Relaxed crystal structures

NdNiSb (P63/mmc), relaxed in r2SCAN+rVV10:
{"group": "P6_3/mmc", "cell": {"a": 4.326, "c": 8.292}, "sites": [["Nd", "2a", 0, 0, 0], ["Ni", "2c", "1/3", "2/3", 0.25], ["Sb", "2d", "1/3", "2/3", 0.75]]}

NdAgSb2 (P4/nmm), relaxed in r2SCAN+rVV10:
{"group": "P4/nmm", "origin": 2, "cell": {"a": 4.342, "c": 10.767}, "sites": [["Nd", "2c", 0.25, 0.25, 0.2359], ["Ag", "2b", 0.75, 0.25, 0.5], ["Sb", "2a", 0.75, 0.25, 0], ["Sb", "2c", 0.25, 0.25, 0.6731]]}

NdSbTe (P4/nmm), relaxed in r2SCAN+rVV10:
{"group": "P4/nmm", "origin": 2, "cell": {"a": 4.319, "c": 9.55}, "sites": [["Nd", "2c", 0.25, 0.25, 0.2757], ["Sb", "2a", 0.75, 0.25, 0], ["Te", "2c", 0.25, 0.25, 0.6232]]}

NdSb2 (Cmce), relaxed in r2SCAN+rVV10:
{"group": "Cmce", "cell": {"a": 6.228, "b": 6.109, "c": 18.447}, "sites": [["Nd", "8f", 0, 0.6395, 0.1107], ["Sb", "8e", 0.25, 0.3734, 0.25], ["Sb", "8f", 0, 0.1347, 0.062]]}

LiNdSb2 (P4/nmm), relaxed in r2SCAN+rVV10:
{"group": "P4/nmm", "origin": 2, "cell": {"a": 4.299, "c": 10.992}, "sites": [["Nd", "2c", 0.25, 0.25, 0.2339], ["Li", "2b", 0.75, 0.25, 0.5], ["Sb", "2a", 0.75, 0.25, 0], ["Sb", "2c", 0.25, 0.25, 0.6617]]}

Nd2SbTe3 (P-4m2), relaxed in r2SCAN+rVV10:
{"group": "P-4m2", "cell": {"a": 4.399, "c": 9.337}, "sites": [["Sb", "1a", 0, 0, 0], ["Te", "1b", 0.5, 0.5, 0], ["Nd", "2g", 0, 0.5, 0.2739], ["Te", "2g", 0, 0.5, 0.627]]}

NdYSbTe3 (Pmm2), relaxed in r2SCAN+rVV10:
{"group": "Pmm2", "cell": {"a": 4.359, "b": 4.369, "c": 9.214}, "sites": [["Sb", "1a", 0, 0, 0], ["Te", "1d", 0.5, 0.5, 0.0004], ["Nd", "1b", 0, 0.5, 0.2775], ["Y", "1c", 0.5, 0, 0.7294], ["Te", "1b", 0, 0.5, 0.6347], ["Te", "1c", 0.5, 0, 0.3822]]}

Nd3ZrSb5 (P63/mcm), relaxed in r2SCAN+rVV10:
{"group": "P6_3/mcm", "cell": {"a": 9.503, "c": 6.291}, "sites": [["Nd", "6g", 0.6179, 0, 0.25], ["Zr", "2b", 0, 0, 0], ["Sb", "6g", 0.2633, 0, 0.25], ["Sb", "4d", "1/3", "2/3", 0]]}

Nd3ZrSb5 (P63/mcm), relaxed in r2SCAN:
{"group": "P6_3/mcm", "cell": {"a": 9.55, "c": 6.324}, "sites": [["Nd", "6g", 0.6181, 0, 0.25], ["Zr", "2b", 0, 0, 0], ["Sb", "6g", 0.2624, 0, 0.25], ["Sb", "4d", "1/3", "2/3", 0]]}

NdTmSbTe3 (Pmm2), relaxed in r2SCAN+rVV10:
{"group": "Pmm2", "cell": {"a": 4.349, "b": 4.356, "c": 9.113}, "sites": [["Sb", "1a", 0, 0, 0], ["Te", "1d", 0.5, 0.5, 0.0008], ["Nd", "1b", 0, 0.5, 0.2799], ["Tm", "1c", 0.5, 0, 0.7324], ["Te", "1b", 0, 0.5, 0.6396], ["Te", "1c", 0.5, 0, 0.3876]]}

NdYSbTe3 (Pmm2), relaxed in r2SCAN:
{"group": "Pmm2", "cell": {"a": 4.379, "b": 4.389, "c": 9.27}, "sites": [["Sb", "1a", 0, 0, 0], ["Te", "1d", 0.5, 0.5, 0.0004], ["Nd", "1b", 0, 0.5, 0.2778], ["Y", "1c", 0.5, 0, 0.7292], ["Te", "1b", 0, 0.5, 0.6347], ["Te", "1c", 0.5, 0, 0.3823]]}

NdYSbTe3 (Pm), relaxed in r2SCAN+rVV10:
{"group": "Pm", "cell": {"a": 8.753, "b": 4.362, "c": 9.201, "beta": 90.03}, "sites": [["Nd", "1a", 0, 0, 0], ["Nd", "1a", 0.4974, 0, 0.9971], ["Y", "1b", 0.2467, 0.5, 0.4494], ["Y", "1b", 0.7507, 0.5, 0.4519], ["Sb", "1a", 0.2398, 0, 0.7214], ["Sb", "1b", 0.0079, 0.5, 0.7213], ["Te", "1a", 0.5005, 0, 0.3573], ["Te", "1a", 0.7576, 0, 0.7211], ["Te", "1a", 0.9973, 0, 0.3546], ["Te", "1b", 0.2499, 0.5, 0.1044], ["Te", "1b", 0.4891, 0.5, 0.7214], ["Te", "1b", 0.7472, 0.5, 0.1019]]}

NdYSbTe3 (P4/nmm), relaxed in r2SCAN+rVV10:
{"group": "P4/nmm", "origin": 2, "cell": {"a": 4.373, "c": 18.382}, "sites": [["Sb", "2a", 0.75, 0.25, 0], ["Te", "2b", 0.75, 0.25, 0.5], ["Y", "2c", 0.25, 0.25, 0.1361], ["Nd", "2c", 0.25, 0.25, 0.6377], ["Te", "2c", 0.25, 0.25, 0.3118], ["Te", "2c", 0.25, 0.25, 0.8147]]}
